Relaxed structures: VNi6In

In VNi6In, every V atom was replaced by Ti, Mo or W. Each began in the structure of VNi6In, and the atoms and the lattice relaxed within its symmetry.

VNi6In (P4/mmm), relaxed in LDA (VASP):
{"group": "P4/mmm", "cell": {"a": 3.561, "c": 7.096}, "sites": [["In", "1b", 0, 0, 0.5], ["Ni", "1c", 0.5, 0.5, 0], ["Ni", "1d", 0.5, 0.5, 0.5], ["Ni", "4i", 0, 0.5, 0.2312], ["V", "1a", 0, 0, 0]]}

VNi6In (P4/mmm), relaxed in BEEF-vdW (VASP):
{"group": "P4/mmm", "cell": {"a": 3.669, "c": 7.305}, "sites": [["In", "1b", 0, 0, 0.5], ["Ni", "1c", 0.5, 0.5, 0], ["Ni", "1d", 0.5, 0.5, 0.5], ["Ni", "4i", 0, 0.5, 0.2301], ["V", "1a", 0, 0, 0]]}

TiNi6In (P4/mmm), relaxed in PBEsol (our DFT code):
{"group": "P4/mmm", "cell": {"a": 3.628, "c": 7.203}, "sites": [["In", "1b", 0, 0, 0.5], ["Ni", "1c", 0.5, 0.5, 0], ["Ni", "1d", 0.5, 0.5, 0.5], ["Ni", "4i", 0, 0.5, 0.2382], ["Ti", "1a", 0, 0, 0]]}

TiNi6In (P4/mmm), relaxed in LDA (VASP):
{"group": "P4/mmm", "cell": {"a": 3.592, "c": 7.13}, "sites": [["In", "1b", 0, 0, 0.5], ["Ni", "1c", 0.5, 0.5, 0], ["Ni", "1d", 0.5, 0.5, 0.5], ["Ni", "4i", 0, 0.5, 0.2381], ["Ti", "1a", 0, 0, 0]]}

TiNi6In (P4/mmm), relaxed in BEEF-vdW (VASP):
{"group": "P4/mmm", "cell": {"a": 3.701, "c": 7.351}, "sites": [["In", "1b", 0, 0, 0.5], ["Ni", "1c", 0.5, 0.5, 0], ["Ni", "1d", 0.5, 0.5, 0.5], ["Ni", "4i", 0, 0.5, 0.2371], ["Ti", "1a", 0, 0, 0]]}

MoNi6In (P4/mmm), relaxed in PBEsol (our DFT code):
{"group": "P4/mmm", "cell": {"a": 3.624, "c": 7.278}, "sites": [["In", "1b", 0, 0, 0.5], ["Mo", "1a", 0, 0, 0], ["Ni", "1c", 0.5, 0.5, 0], ["Ni", "1d", 0.5, 0.5, 0.5], ["Ni", "4i", 0, 0.5, 0.2358]]}

MoNi6In (P4/mmm), relaxed in LDA (VASP):
{"group": "P4/mmm", "cell": {"a": 3.59, "c": 7.212}, "sites": [["In", "1b", 0, 0, 0.5], ["Mo", "1a", 0, 0, 0], ["Ni", "1c", 0.5, 0.5, 0], ["Ni", "1d", 0.5, 0.5, 0.5], ["Ni", "4i", 0, 0.5, 0.2363]]}

MoNi6In (P4/mmm), relaxed in BEEF-vdW (VASP):
{"group": "P4/mmm", "cell": {"a": 3.696, "c": 7.425}, "sites": [["In", "1b", 0, 0, 0.5], ["Mo", "1a", 0, 0, 0], ["Ni", "1c", 0.5, 0.5, 0], ["Ni", "1d", 0.5, 0.5, 0.5], ["Ni", "4i", 0, 0.5, 0.235]]}

WNi6In (P4/mmm), relaxed in PBEsol (our DFT code):
{"group": "P4/mmm", "cell": {"a": 3.629, "c": 7.28}, "sites": [["In", "1b", 0, 0, 0.5], ["Ni", "1c", 0.5, 0.5, 0], ["Ni", "1d", 0.5, 0.5, 0.5], ["Ni", "4i", 0, 0.5, 0.2353], ["W", "1a", 0, 0, 0]]}

WNi6In (P4/mmm), relaxed in LDA (VASP):
{"group": "P4/mmm", "cell": {"a": 3.596, "c": 7.21}, "sites": [["In", "1b", 0, 0, 0.5], ["Ni", "1c", 0.5, 0.5, 0], ["Ni", "1d", 0.5, 0.5, 0.5], ["Ni", "4i", 0, 0.5, 0.2359], ["W", "1a", 0, 0, 0]]}

WNi6In (P4/mmm), relaxed in BEEF-vdW (VASP):
{"group": "P4/mmm", "cell": {"a": 3.698, "c": 7.424}, "sites": [["In", "1b", 0, 0, 0.5], ["Ni", "1c", 0.5, 0.5, 0], ["Ni", "1d", 0.5, 0.5, 0.5], ["Ni", "4i", 0, 0.5, 0.2343], ["W", "1a", 0, 0, 0]]}

TiNi6In (P4/mmm), held on the lattice of VNi6In, relaxed in r2SCAN (our DFT code):
{"group": "P4/mmm", "cell": {"a": 3.61, "c": 7.177}, "sites": [["In", "1b", 0, 0, 0.5], ["Ni", "1c", 0.5, 0.5, 0], ["Ni", "1d", 0.5, 0.5, 0.5], ["Ni", "4i", 0, 0.5, 0.2387], ["Ti", "1a", 0, 0, 0]]}

TiNi6In (P4/mmm), held on the lattice of VNi6In, relaxed in PBEsol (our DFT code):
{"group": "P4/mmm", "cell": {"a": 3.596, "c": 7.164}, "sites": [["In", "1b", 0, 0, 0.5], ["Ni", "1c", 0.5, 0.5, 0], ["Ni", "1d", 0.5, 0.5, 0.5], ["Ni", "4i", 0, 0.5, 0.2386], ["Ti", "1a", 0, 0, 0]]}

TiNi6In (P4/mmm), held on the lattice of VNi6In, relaxed in LDA (VASP):
{"group": "P4/mmm", "cell": {"a": 3.562, "c": 7.096}, "sites": [["In", "1b", 0, 0, 0.5], ["Ni", "1c", 0.5, 0.5, 0], ["Ni", "1d", 0.5, 0.5, 0.5], ["Ni", "4i", 0, 0.5, 0.2385], ["Ti", "1a", 0, 0, 0]]}

TiNi6In (P4/mmm), held on the lattice of VNi6In, relaxed in BEEF-vdW (VASP):
{"group": "P4/mmm", "cell": {"a": 3.669, "c": 7.305}, "sites": [["In", "1b", 0, 0, 0.5], ["Ni", "1c", 0.5, 0.5, 0], ["Ni", "1d", 0.5, 0.5, 0.5], ["Ni", "4i", 0, 0.5, 0.2377], ["Ti", "1a", 0, 0, 0]]}
